Relaxed structures from a DFT study of these cases:
- Mo(CO)6 adsorbed on a full inhibitor layer of 1,2,4-triazole (bound by triazole + NH2* → C2H2N3* + NH3; 3.4 per nm²) on amorphous Si3N4 with 4.3 NH2 and 4.3 NH per nm²
- the reaction [C2H2N3]* + Mo(CO)6 → [C2H2N3]Mo(CO)5* + CO at a full inhibitor layer of 1,2,4-triazole (bound by triazole + NH2* → C2H2N3* + NH3; 3.4 per nm²) on amorphous Si3N4 with 4.3 NH2 and 4.3 NH per nm²
- the reaction Mo(CO)6 → Mo(CO)5* + CO at a full inhibitor layer of 1,2,4-triazole (bound by triazole + NH2* → C2H2N3* + NH3; 3.4 per nm²) on amorphous Si3N4 with 4.3 NH2 and 4.3 NH per nm²
- the reaction Mo(CO)6 → MoC6O6(NH2)* (in which the surface's Si-N bond parts, with what it took from the surface in brackets) at a full inhibitor layer of 1,2,4-triazole (bound by triazole + NH2* → C2H2N3* + NH3; 3.4 per nm²) on amorphous Si3N4 with 4.3 NH2 and 4.3 NH per nm²
- Mo(CO)6 adsorbed on a full inhibitor layer of 1,2,4-triazole (bound by triazole + NH2* → C2H2N3* + NH3; 3.4 per nm²), less one molecule per cell, on amorphous Si3N4 with 4.3 NH2 and 4.3 NH per nm²
- the reaction [C2H2N3]* + Mo(CO)6 → [C2H2N3]Mo(CO)5* + CO at a full inhibitor layer of 1,2,4-triazole (bound by triazole + NH2* → C2H2N3* + NH3; 3.4 per nm²), less one molecule per cell, on amorphous Si3N4 with 4.3 NH2 and 4.3 NH per nm²
- the reaction Mo(CO)6 → Mo(CO)5* + CO at a full inhibitor layer of 1,2,4-triazole (bound by triazole + NH2* → C2H2N3* + NH3; 3.4 per nm²), less one molecule per cell, on amorphous Si3N4 with 4.3 NH2 and 4.3 NH per nm²
- the reaction Mo(CO)6 → MoC6O6(NH2)* (in which the surface's Si-N bond parts, with what it took from the surface in brackets) at a full inhibitor layer of 1,2,4-triazole (bound by triazole + NH2* → C2H2N3* + NH3; 3.4 per nm²), less one molecule per cell, on amorphous Si3N4 with 4.3 NH2 and 4.3 NH per nm²

They can include metastable forms and reference structures, such as a clean host or a free molecule. Learned potentials proposed many of the starting structures, and made any amorphous part.

A slab (C11H28MoN52O5Si31), relaxed in r2SCAN+rVV10 with the first 39 atoms held:
128
Lattice="10.7284 0 0 0.5929 10.8538 0 0 0 27.5" pbc="T T F"
H 2.188 4.547 6
H 5.754 2.33 6.18
H 10.494 4.261 6.169
H 3.997 7.335 6.398
H 6.981 8.052 6.417
H 3.483 2.948 6.589
H 6.258 10.457 6.727
H 5.228 4.859 6.786
Si 1.007 4.577 6.898
H 1.956 8.568 7.009
H 10.335 1.802 7.178
N 3.734 6.919 7.282
Si 5.192 1.868 7.478
N 3.711 2.662 7.536
N 8.811 6.255 7.483
H 2.967 10.382 7.474
N 5.474 0.144 7.553
H 8.732 0.884 7.605
H 11.187 8.916 7.608
N 0.959 6.191 7.706
Si 7.428 7.49 7.714
N 8.138 0.096 7.828
Si 4.791 5.75 7.882
Si 2.231 7.385 7.867
N 10.335 8.554 8.019
N 1.193 3.546 8.275
Si 10.277 6.88 8.401
N 3.258 10.443 8.433
Si 10.619 2.415 8.501
N 6.178 6.616 8.522
Si 6.697 0.455 8.707
N 6.376 2.136 8.839
Si 2.889 3.427 8.774
Si 9.291 9.658 8.783
Si 8.696 4.95 8.914
N 7.897 8.588 8.904
N 9.094 3.269 8.985
N 3.942 4.813 9.137
N 2.371 7.853 9.543
Si 2.265 0.801 9.613
N 0.542 1.145 9.568
Si 3.489 9.263 9.641
Si 7.496 3.027 9.842
N 9.801 5.959 9.787
N 7.271 4.739 9.887
N 3.085 2.272 10.002
Si 6.639 8.919 10.041
N 4.983 8.647 10.054
Si 6.417 6.197 10.211
N 7.105 10.531 10.349
N 9.645 10.521 10.321
Si 3.92 5.109 10.809
N 3.431 10.574 10.799
Si 10.53 0.264 10.906
Si 1.96 7.092 11.112
N 7.043 7.583 11.086
N 4.999 6.297 11.211
N 2.304 5.356 11.287
N 7.776 2.452 11.462
Si 10.027 5.759 11.452
Si 8.424 10.342 11.52
Si 3.671 2.465 11.621
N 4.653 3.814 11.609
N 0.964 9.677 11.613
N 11.098 7.068 11.745
Si 4.708 7.939 11.677
N 10.511 4.122 11.84
N 4.746 1.279 12.229
N 3.032 8.004 12.157
Si 4.379 10.713 12.249
N 10.497 1.361 12.283
Si 9.42 2.767 12.315
Si 1.432 4.254 12.325
Si 10.636 8.579 12.448
N 8.948 8.864 12.391
H 5.063 4.153 12.468
N 8.7 6.013 12.5
Si 7.925 7.503 12.508
Si 6.454 1.754 12.559
N 2.229 2.732 12.567
N 5.283 9.296 12.632
N 7.403 0.392 12.915
Si 2.132 9.373 12.861
Si 1.306 1.406 13.198
H 8.676 5.407 13.313
N 2.942 10.846 13.285
H 5.331 9.15 13.636
H 7.872 10.683 13.745
N 8.979 3.209 13.905
N 1.436 5.085 13.909
N 0.852 8.825 13.885
N 6.21 2.764 13.983
H 6.876 3.533 14.042
H 3.424 5.856 14.048
H 5.259 3.104 14.068
N 7.041 7.486 14.054
N 5.789 6.933 14.197
H 9.681 3.774 14.392
H 8.642 2.483 14.527
C 2.456 5.727 14.513
N 0.355 5.135 14.744
H 0.961 8.195 14.668
N 0.908 1.772 14.865
H 9.97 0.514 15.271
C 7.502 7.79 15.291
C 5.593 6.971 15.51
H 8.473 8.232 15.458
C 10.707 1.196 15.661
N 1.757 2.508 15.656
N 2.102 6.2 15.692
O 4.772 10.421 15.701
C 0.808 5.801 15.792
C 4.845 0.488 15.867
H 4.667 6.639 15.961
N 6.623 7.485 16.222
C 7.538 0.454 16.263
Mo 6.197 1.954 16.286
O 8.805 10.382 16.397
H 10.912 6 16.65
C 7.656 3.323 16.757
C 4.76 3.355 16.763
N 0.14 1.546 16.917
C 1.24 2.346 16.858
O 8.467 4.076 17.048
O 4.01 4.093 17.209
H 1.667 2.827 17.724
C 6.067 1.486 18.194
O 5.978 1.215 19.306

A slab (C12H28MoN52O6Si31), relaxed in r2SCAN+rVV10 with the first 39 atoms held:
130
Lattice="10.7284 0 0 0.5929 10.8538 0 0 0 27.5" pbc="T T F"
H 2.188 4.547 6
H 5.754 2.33 6.18
H 10.494 4.261 6.169
H 3.997 7.335 6.398
H 6.981 8.052 6.417
H 3.483 2.948 6.589
H 6.258 10.457 6.727
H 5.228 4.859 6.786
Si 1.007 4.577 6.898
H 1.956 8.568 7.009
H 10.335 1.802 7.178
N 3.734 6.919 7.282
Si 5.192 1.868 7.478
N 3.711 2.662 7.536
N 8.811 6.255 7.483
H 2.967 10.382 7.474
N 5.474 0.144 7.553
H 8.732 0.884 7.605
H 11.187 8.916 7.608
N 0.959 6.191 7.706
Si 7.428 7.49 7.714
N 8.138 0.096 7.828
Si 4.791 5.75 7.882
Si 2.231 7.385 7.867
N 10.335 8.554 8.019
N 1.193 3.546 8.275
Si 10.277 6.88 8.401
N 3.258 10.443 8.433
Si 10.619 2.415 8.501
N 6.178 6.616 8.522
Si 6.697 0.455 8.707
N 6.376 2.136 8.839
Si 2.889 3.427 8.774
Si 9.291 9.658 8.783
Si 8.696 4.95 8.914
N 7.897 8.588 8.904
N 9.094 3.269 8.985
N 3.942 4.813 9.137
N 2.371 7.853 9.543
Si 2.236 0.795 9.614
N 0.522 1.129 9.615
Si 3.477 9.263 9.624
Si 7.502 3.023 9.843
N 9.798 5.967 9.794
N 7.27 4.735 9.884
N 3.082 2.25 9.977
N 4.978 8.659 10.002
Si 6.64 8.92 10.027
Si 6.406 6.183 10.203
N 7.127 10.532 10.323
N 9.712 10.458 10.359
Si 3.914 5.113 10.818
N 3.356 10.544 10.808
Si 10.546 0.244 11.029
Si 1.953 7.108 11.118
N 7.007 7.571 11.062
N 4.993 6.303 11.23
N 2.296 5.383 11.281
N 7.812 2.448 11.453
Si 10.017 5.763 11.461
Si 8.415 10.351 11.507
Si 3.686 2.468 11.583
N 4.649 3.817 11.571
Si 4.715 7.959 11.616
N 11.093 7.089 11.757
N 10.517 4.144 11.862
N 4.779 1.28 12.15
N 3.038 8.025 12.134
N 0.871 9.696 12.053
Si 4.406 10.739 12.206
N 10.531 1.399 12.343
Si 9.428 2.789 12.333
Si 1.45 4.269 12.326
N 8.848 8.856 12.305
N 2.244 2.747 12.518
H 5.11 3.997 12.463
N 8.679 6.019 12.505
Si 7.871 7.495 12.498
Si 10.486 8.497 12.522
Si 6.473 1.781 12.552
N 5.276 9.304 12.566
N 7.397 0.393 12.904
Si 2.276 9.377 12.986
Si 1.363 1.445 13.226
N 2.44 0.056 13.285
H 8.711 5.458 13.352
H 5.694 9.273 13.494
H 7.859 10.673 13.733
N 6.137 2.893 13.807
N 8.971 3.218 13.921
N 1.495 5.036 13.928
N 6.965 7.486 14.022
H 6.102 5.53 14.13
H 3.466 5.848 14.136
O 10.518 8.22 14.171
H 6.907 3.367 14.257
H 5.377 2.675 14.441
H 9.705 3.74 14.418
H 8.606 2.483 14.511
C 2.54 5.565 14.612
C 6.196 6.513 14.571
N 1.847 8.893 14.636
N 0.486 4.813 14.828
N 6.888 8.59 14.833
N 1.123 1.841 14.923
C 0.658 8.528 15.138
H 2.523 9.149 15.347
H 9.897 1.349 15.62
N 2.257 2.308 15.555
N 5.625 6.919 15.684
C 6.082 8.189 15.805
C 0.146 1.73 15.852
N 2.26 5.709 15.887
C 0.997 5.226 15.969
O 8.027 0.067 16.152
O 8.669 6.351 16.356
C 9.372 10.12 16.505
H 5.826 8.84 16.628
C 9.324 7.231 16.699
C 1.854 2.46 16.799
H 0.438 5.155 16.887
N 0.558 2.121 17.035
Mo 10.631 8.7 17.215
H 2.515 2.836 17.564
C 1.534 9.874 17.55
O 2.565 10.364 17.675
C 1.038 7.308 18.222
O 1.617 6.592 18.898
C 9.793 9.079 19.026
O 9.302 9.321 20.032

A slab (C12H28MoN52O6Si31), relaxed in r2SCAN+rVV10 with the first 39 atoms held:
130
Lattice="10.7284 0 0 0.5929 10.8538 0 0 0 27.5" pbc="T T F"
H 2.188 4.547 6
H 5.754 2.33 6.18
H 10.494 4.261 6.169
H 3.997 7.335 6.398
H 6.981 8.052 6.417
H 3.483 2.948 6.589
H 6.258 10.457 6.727
H 5.228 4.859 6.786
Si 1.007 4.577 6.898
H 1.956 8.568 7.009
H 10.335 1.802 7.178
N 3.734 6.919 7.282
Si 5.192 1.868 7.478
N 3.711 2.662 7.536
N 8.811 6.255 7.483
H 2.967 10.382 7.474
N 5.474 0.144 7.553
H 8.732 0.884 7.605
H 11.187 8.916 7.608
N 0.959 6.191 7.706
Si 7.428 7.49 7.714
N 8.138 0.096 7.828
Si 4.791 5.75 7.882
Si 2.231 7.385 7.867
N 10.335 8.554 8.019
N 1.193 3.546 8.275
Si 10.277 6.88 8.401
N 3.258 10.443 8.433
Si 10.619 2.415 8.501
N 6.178 6.616 8.522
Si 6.697 0.455 8.707
N 6.376 2.136 8.839
Si 2.889 3.427 8.774
Si 9.291 9.658 8.783
Si 8.696 4.95 8.914
N 7.897 8.588 8.904
N 9.094 3.269 8.985
N 3.942 4.813 9.137
N 2.371 7.853 9.543
Si 2.236 0.794 9.614
N 0.522 1.129 9.615
Si 3.478 9.263 9.624
Si 7.502 3.024 9.843
N 9.799 5.966 9.794
N 7.27 4.735 9.884
N 3.082 2.249 9.977
N 4.978 8.659 10.003
Si 6.641 8.919 10.027
Si 6.406 6.183 10.203
N 7.127 10.532 10.324
N 9.711 10.457 10.36
Si 3.914 5.114 10.818
N 3.356 10.543 10.809
Si 10.546 0.243 11.03
Si 1.952 7.108 11.118
N 7.012 7.57 11.06
N 4.993 6.304 11.23
N 2.295 5.383 11.281
N 7.811 2.45 11.453
Si 10.017 5.762 11.461
Si 8.414 10.351 11.509
Si 3.685 2.468 11.583
N 4.649 3.818 11.572
Si 4.711 7.96 11.617
N 11.092 7.089 11.755
N 10.516 4.144 11.863
N 4.779 1.28 12.149
N 3.036 8.025 12.134
N 0.87 9.696 12.054
Si 4.406 10.739 12.206
N 10.532 1.399 12.345
Si 9.428 2.788 12.334
Si 1.45 4.269 12.326
N 8.846 8.857 12.31
N 2.243 2.747 12.517
H 5.108 3.998 12.465
N 8.679 6.019 12.506
Si 7.87 7.494 12.499
Si 10.485 8.496 12.523
Si 6.473 1.782 12.552
N 5.276 9.304 12.567
N 7.397 0.394 12.903
Si 2.275 9.378 12.985
Si 1.364 1.446 13.228
N 2.44 0.057 13.285
H 8.717 5.463 13.356
H 5.687 9.269 13.499
H 7.865 10.678 13.736
N 6.135 2.89 13.81
N 8.972 3.21 13.924
N 1.496 5.038 13.927
N 6.96 7.475 14.02
H 6.127 5.505 14.114
H 3.467 5.849 14.132
O 10.52 8.217 14.172
H 6.905 3.357 14.268
H 5.37 2.673 14.437
H 9.703 3.734 14.422
H 8.612 2.469 14.51
C 2.54 5.57 14.609
C 6.206 6.486 14.562
N 1.848 8.895 14.636
N 0.486 4.819 14.827
N 6.866 8.572 14.839
N 1.134 1.848 14.927
C 0.659 8.532 15.138
H 2.523 9.157 15.345
N 2.28 2.312 15.541
H 9.912 1.382 15.655
N 5.629 6.875 15.678
C 6.065 8.152 15.807
C 0.168 1.754 15.87
N 2.26 5.721 15.883
C 0.997 5.237 15.967
O 8.038 0.079 16.109
O 8.673 6.364 16.356
C 9.377 10.133 16.48
H 5.798 8.792 16.635
C 9.323 7.248 16.699
C 1.894 2.478 16.788
H 0.438 5.17 16.886
N 0.599 2.151 17.044
Mo 10.629 8.72 17.211
H 2.569 2.855 17.541
C 1.536 9.892 17.532
O 2.572 10.375 17.643
C 1.036 7.331 18.225
O 1.617 6.611 18.895
C 9.778 9.125 19.011
O 9.274 9.385 20.006

A slab (C12H28MoN52O6Si31), relaxed in r2SCAN+rVV10 with the first 39 atoms held:
130
Lattice="10.7284 0 0 0.5929 10.8538 0 0 0 27.5" pbc="T T F"
H 2.188 4.547 6
H 5.754 2.33 6.18
H 10.494 4.261 6.169
H 3.997 7.335 6.398
H 6.981 8.052 6.417
H 3.483 2.948 6.589
H 6.258 10.457 6.727
H 5.228 4.859 6.786
Si 1.007 4.577 6.898
H 1.956 8.568 7.009
H 10.335 1.802 7.178
N 3.734 6.919 7.282
Si 5.192 1.868 7.478
N 3.711 2.662 7.536
N 8.811 6.255 7.483
H 2.967 10.382 7.474
N 5.474 0.144 7.553
H 8.732 0.884 7.605
H 11.187 8.916 7.608
N 0.959 6.191 7.706
Si 7.428 7.49 7.714
N 8.138 0.096 7.828
Si 4.791 5.75 7.882
Si 2.231 7.385 7.867
N 10.335 8.554 8.019
N 1.193 3.546 8.275
Si 10.277 6.88 8.401
N 3.258 10.443 8.433
Si 10.619 2.415 8.501
N 6.178 6.616 8.522
Si 6.697 0.455 8.707
N 6.376 2.136 8.839
Si 2.889 3.427 8.774
Si 9.291 9.658 8.783
Si 8.696 4.95 8.914
N 7.897 8.588 8.904
N 9.094 3.269 8.985
N 3.942 4.813 9.137
N 2.371 7.853 9.543
Si 2.268 0.798 9.614
N 0.549 1.141 9.555
Si 3.489 9.261 9.631
Si 7.499 3.023 9.845
N 9.795 5.963 9.788
N 7.273 4.737 9.89
N 3.067 2.272 10.01
N 4.984 8.634 10.022
Si 6.644 8.921 10.04
Si 6.424 6.195 10.217
N 7.103 10.534 10.337
N 9.649 10.549 10.302
Si 3.931 5.094 10.827
N 3.437 10.563 10.798
Si 10.536 0.265 10.886
Si 1.959 7.077 11.108
N 7.047 7.583 11.086
N 5.011 6.29 11.246
N 2.302 5.343 11.293
Si 10.008 5.764 11.449
N 7.792 2.445 11.459
Si 8.428 10.38 11.503
Si 3.667 2.452 11.63
N 4.634 3.799 11.612
Si 4.698 7.944 11.632
N 0.982 9.677 11.591
N 10.489 4.125 11.843
N 11.102 7.055 11.752
N 4.745 1.266 12.227
N 3.034 7.987 12.152
Si 4.395 10.702 12.246
N 10.503 1.352 12.263
Si 9.411 2.75 12.313
Si 1.414 4.235 12.307
N 8.974 8.887 12.306
Si 10.643 8.588 12.411
H 5.135 3.986 12.482
N 8.671 6.019 12.501
Si 7.955 7.546 12.497
Si 6.456 1.77 12.573
N 2.216 2.726 12.601
N 5.296 9.271 12.598
Si 2.146 9.363 12.846
N 7.39 0.386 12.915
Si 1.292 1.382 13.201
N 2.951 10.834 13.291
H 8.858 5.567 13.39
H 5.466 9.15 13.591
H 7.802 10.61 13.699
N 6.171 2.912 13.815
N 9.011 3.119 13.94
N 1.357 5.02 13.943
N 0.853 8.824 13.862
N 7.27 7.658 14.147
H 7.002 3.337 14.212
H 9.671 3.732 14.41
H 8.784 2.338 14.542
H 5.5 2.642 14.525
H 3.414 5.155 14.489
N 10.923 5.317 14.598
H 0.934 8.175 14.632
H 6.906 5.631 14.74
C 2.378 5.308 14.751
N 0.789 1.643 14.877
N 7.377 8.832 14.862
C 7.033 6.662 15.039
H 10.039 0.124 15.156
O 4.21 8.597 15.305
C 10.605 0.936 15.589
N 1.358 2.571 15.709
C 0.591 5.769 15.767
N 1.941 5.791 15.908
C 4.143 1.015 15.954
C 7.195 8.445 16.109
C 3.904 7.882 16.159
N 6.982 7.115 16.273
H 10.634 6.09 16.536
O 5.385 4.392 16.747
O 3.634 0.443 16.779
N 10.535 1.365 16.832
C 0.731 2.361 16.853
H 7.214 9.146 16.931
C 4.637 5.206 17.06
Mo 3.246 6.611 17.566
H 0.954 2.94 17.736
C 1.816 7.989 18.07
O 1.022 8.768 18.341
C 4.501 7.394 18.894
C 2.466 5.31 18.962
O 5.253 7.869 19.622
O 2.033 4.592 19.74

A slab (C11H28MoN52O5Si31), relaxed in r2SCAN+rVV10 with the first 39 atoms held:
128
Lattice="10.7284 0 0 0.5929 10.8538 0 0 0 27.5" pbc="T T F"
H 2.188 4.547 6
H 5.754 2.33 6.18
H 10.494 4.261 6.169
H 3.997 7.335 6.398
H 6.981 8.052 6.417
H 3.483 2.948 6.589
H 6.258 10.457 6.727
H 5.228 4.859 6.786
Si 1.007 4.577 6.898
H 1.956 8.568 7.009
H 10.335 1.802 7.178
N 3.734 6.919 7.282
Si 5.192 1.868 7.478
N 3.711 2.662 7.536
N 8.811 6.255 7.483
H 2.967 10.382 7.474
N 5.474 0.144 7.553
H 8.732 0.884 7.605
H 11.187 8.916 7.608
N 0.959 6.191 7.706
Si 7.428 7.49 7.714
N 8.138 0.096 7.828
Si 4.791 5.75 7.882
Si 2.231 7.385 7.867
N 10.335 8.554 8.019
N 1.193 3.546 8.275
Si 10.277 6.88 8.401
N 3.258 10.443 8.433
Si 10.619 2.415 8.501
N 6.178 6.616 8.522
Si 6.697 0.455 8.707
N 6.376 2.136 8.839
Si 2.889 3.427 8.774
Si 9.291 9.658 8.783
Si 8.696 4.95 8.914
N 7.897 8.588 8.904
N 9.094 3.269 8.985
N 3.942 4.813 9.137
N 2.371 7.853 9.543
Si 2.269 0.798 9.614
N 0.55 1.144 9.558
Si 3.489 9.262 9.631
Si 7.498 3.023 9.845
N 9.796 5.963 9.788
N 7.273 4.737 9.891
N 3.073 2.269 10.005
N 4.984 8.634 10.026
Si 6.644 8.92 10.041
Si 6.423 6.195 10.217
N 7.102 10.534 10.337
N 9.649 10.552 10.3
Si 3.931 5.094 10.826
N 3.439 10.562 10.798
Si 10.536 0.265 10.888
Si 1.958 7.078 11.109
N 7.047 7.583 11.086
N 5.011 6.289 11.248
N 2.303 5.343 11.293
Si 10.008 5.763 11.45
N 7.789 2.443 11.459
Si 8.428 10.381 11.502
Si 3.668 2.45 11.625
N 4.637 3.797 11.607
Si 4.696 7.944 11.634
N 0.982 9.675 11.588
N 10.488 4.123 11.844
N 11.102 7.054 11.755
N 4.744 1.265 12.231
N 3.033 7.987 12.155
Si 4.391 10.701 12.25
N 10.5 1.351 12.268
Si 9.408 2.748 12.313
Si 1.414 4.232 12.303
N 8.974 8.886 12.3
Si 10.642 8.589 12.412
H 5.14 3.987 12.474
N 8.672 6.02 12.502
Si 7.956 7.547 12.497
Si 6.455 1.767 12.573
N 2.215 2.724 12.585
N 5.291 9.268 12.608
Si 2.142 9.367 12.847
N 7.391 0.385 12.915
Si 1.294 1.385 13.199
N 2.949 10.836 13.288
H 8.843 5.556 13.388
H 5.442 9.145 13.605
H 7.808 10.607 13.699
N 6.17 2.907 13.816
N 8.997 3.118 13.936
N 1.36 5.016 13.94
N 0.849 8.831 13.863
N 7.278 7.666 14.147
H 6.993 3.335 14.222
H 9.662 3.727 14.407
H 3.42 5.27 14.433
H 8.771 2.334 14.534
H 5.463 2.692 14.506
N 10.929 5.253 14.623
H 0.925 8.196 14.645
C 2.384 5.364 14.722
H 6.863 5.647 14.732
N 0.83 1.681 14.875
N 7.423 8.834 14.866
C 7.02 6.673 15.036
H 9.976 0.284 15.219
O 4.265 8.808 15.452
C 10.649 1.021 15.635
N 1.564 2.497 15.698
C 0.6 5.73 15.78
N 1.95 5.827 15.888
C 7.24 8.446 16.112
C 3.911 8.015 16.213
N 6.99 7.122 16.272
H 10.644 6.016 16.565
O 5.345 4.454 16.666
N 10.729 1.383 16.897
C 1.019 2.283 16.881
H 7.283 9.143 16.936
C 4.622 5.279 17.01
Mo 3.232 6.67 17.549
H 1.37 2.792 17.767
C 1.735 7.982 18.03
O 0.881 8.704 18.278
C 4.461 7.455 18.9
C 2.503 5.36 18.959
O 5.198 7.928 19.644
O 2.119 4.651 19.771
